Relaxed crystal structures

BiInF8 (C2/m), relaxed in HSE06+D3:
{"group": "C2/m", "cell": {"a": 7.972, "b": 7.756, "c": 11.971, "beta": 99.78}, "sites": [["In", "4e", 0.25, 0.25, 0], ["Bi", "4i", 0.3256, 0, 0.3048], ["F", "4i", 0.2988, 0, 0.9569], ["F", "4g", 0, 0.1872, 0], ["F", "8j", 0.3097, 0.1797, 0.1707], ["F", "8j", 0.3385, 0.1917, 0.4109], ["F", "4i", 0.0772, 0, 0.265], ["F", "4i", 0.5676, 0, 0.295]]}

BiInF8 (C2/c), relaxed in HSE06+D3:
{"group": "C2/c", "cell": {"a": 7.958, "b": 7.742, "c": 22.542, "beta": 99.77}, "sites": [["Bi", "8f", 0.1788, 0.1187, 0.0879], ["In", "8f", 0.2502, 0.1329, 0.7494], ["F", "4e", 0, 0.3015, 0.25], ["F", "4e", 0, 0.9296, 0.25], ["F", "8f", 0.0526, 0.1051, 0.3941], ["F", "8f", 0.0732, 0.3698, 0.9023], ["F", "8f", 0.1319, 0.3173, 0.0343], ["F", "8f", 0.1552, 0.0747, 0.5316], ["F", "8f", 0.1783, 0.3832, 0.727], ["F", "8f", 0.2166, 0.2967, 0.1599], ["F", "8f", 0.2295, 0.0626, 0.659]]}

BiInF8 (Cmmm), relaxed in HSE06+D3:
{"group": "Cmmm", "cell": {"a": 5.998, "b": 7.877, "c": 6.002}, "sites": [["Bi", "2a", 0, 0, 0], ["In", "2c", 0.5, 0, 0.5], ["F", "4i", 0, 0.2465, 0], ["F", "4j", 0, 0.256, 0.5], ["F", "8o", 0.2419, 0, 0.2331]]}

BiInF8 (I4/m), relaxed in HSE06+D3:
{"group": "I4/m", "cell": {"a": 5.904, "c": 13.198}, "sites": [["Bi", "2a", 0, 0, 0], ["In", "2b", 0, 0, 0.5], ["F", "4e", 0, 0, 0.146], ["F", "4e", 0, 0, 0.3558], ["F", "8h", 0.179, 0.294, 0]]}

BiInF8 (C2), relaxed in HSE06+D3:
{"group": "C2", "cell": {"a": 9.818, "b": 5.154, "c": 11.952, "beta": 89.17}, "sites": [["In", "4c", 0.1375, 0, 0.0817], ["Bi", "4c", 0.445, -0.011, 0.3117], ["F", "2a", 0, 0.2332, 0], ["F", "2a", 0, 0.7555, 0], ["F", "4c", 0.2487, 0.34, 0.0481], ["F", "4c", 0.3048, 0.8925, 0.1877], ["F", "4c", 0.5137, 0.2843, 0.2126], ["F", "4c", 0.5772, 0.7738, 0.2179], ["F", "4c", 0.5916, 0.0919, 0.411], ["F", "4c", 0.2955, 0.1972, 0.3705], ["F", "4c", 0.3984, 0.6727, 0.3921]]}

BiInF8 (P21/c), relaxed in HSE06+D3:
{"group": "P2_1/c", "cell": {"a": 11.731, "b": 5.119, "c": 9.83, "beta": 91.89}, "sites": [["Bi", "4e", 0.1693, 0.0757, 0.3765], ["In", "4e", 0.4262, 0.1001, 0.1298], ["F", "4e", 0.063, 0.2395, 0.4987], ["F", "4e", 0.0652, 0.6001, 0.748], ["F", "4e", 0.1907, 0.1154, 0.7631], ["F", "4e", 0.1986, 0.7326, 0.9888], ["F", "4e", 0.3038, 0.2371, 0.4967], ["F", "4e", 0.3067, 0.5573, 0.7596], ["F", "4e", 0.4468, 0.7186, 0.5025], ["F", "4e", 0.4481, 0.067, 0.7426]]}

BiInF8 (P-1), relaxed in HSE06+D3:
{"group": "P-1", "cell": {"a": 5.373, "b": 5.707, "c": 20.851, "alpha": 85.03, "beta": 92.33, "gamma": 89.66}, "sites": [["In", "2i", 0.7687, 0.2503, 0.0951], ["In", "2i", 0.2716, 0.7524, 0.0944], ["Bi", "2i", 0.0716, -0.0218, 0.2657], ["Bi", "2i", 0.7528, 0.2474, 0.4256], ["F", "2i", 0.0792, 0.0654, 0.0696], ["F", "2i", 0.4638, 0.4412, 0.1186], ["F", "2i", 0.5898, 0.9356, 0.1136], ["F", "2i", 0.9551, 0.5617, 0.076], ["F", "2i", 0.6331, 0.26, 0.0005], ["F", "2i", 0.9135, 0.2126, 0.19], ["F", "2i", 0.1624, 0.7783, 0.1887], ["F", "2i", 0.2188, 0.7308, 0.3245], ["F", "2i", 0.9476, 0.2162, 0.3216], ["F", "2i", 0.7529, 0.8213, 0.2579], ["F", "2i", 0.3643, 0.1608, 0.2427], ["F", "2i", 1.078, 0.384, 0.4449], ["F", "2i", 0.4795, 0.1061, 0.3765], ["F", "2i", 0.6564, 0.5479, 0.379], ["F", "2i", 0.9156, -0.063, 0.4351], ["F", "2i", 0.5891, 0.2491, 0.5071]]}

BiInF8 (P-1), relaxed in HSE06+D3:
{"group": "P-1", "cell": {"a": 5.458, "b": 5.589, "c": 20.438, "alpha": 87.26, "beta": 90.11, "gamma": 88.87}, "sites": [["In", "2i", 0.7579, 0.2653, 0.0976], ["In", "2i", 0.2581, 0.7701, 0.0941], ["Bi", "2i", 0.0359, 0.0141, 0.2731], ["Bi", "2i", 0.7806, 0.2695, 0.4171], ["F", "2i", 0.0687, 0.084, 0.0665], ["F", "2i", 0.4493, 0.4603, 0.1225], ["F", "2i", 0.5692, 0.9541, 0.116], ["F", "2i", 0.946, 0.5767, 0.0778], ["F", "2i", 0.6311, 0.2644, 0.0016], ["F", "2i", 0.8878, 0.2375, 0.194], ["F", "2i", 0.1168, 0.8328, 0.1863], ["F", "2i", 0.2382, 0.7408, 0.3052], ["F", "2i", 0.8656, 0.3279, 0.3137], ["F", "2i", 0.7229, 0.8575, 0.2697], ["F", "2i", 0.3135, 0.2216, 0.2587], ["F", "2i", 0.0975, 0.4096, 0.4339], ["F", "2i", 0.4915, 0.1158, 0.3839], ["F", "2i", 0.6146, 0.5805, 0.4219], ["F", "2i", 0.9777, 0.9777, 0.3804], ["F", "2i", 0.7527, 0.1153, 0.5041]]}

BiInF6 (R-3), relaxed in HSE06+D3:
{"group": "R-3", "cell": {"a": 5.482, "c": 15.439}, "sites": [["Bi", "3a", 0, 0, 0], ["In", "3b", 0, 0, 0.5], ["F", "18f", 0.3086, 0.3501, 0.0871]]}
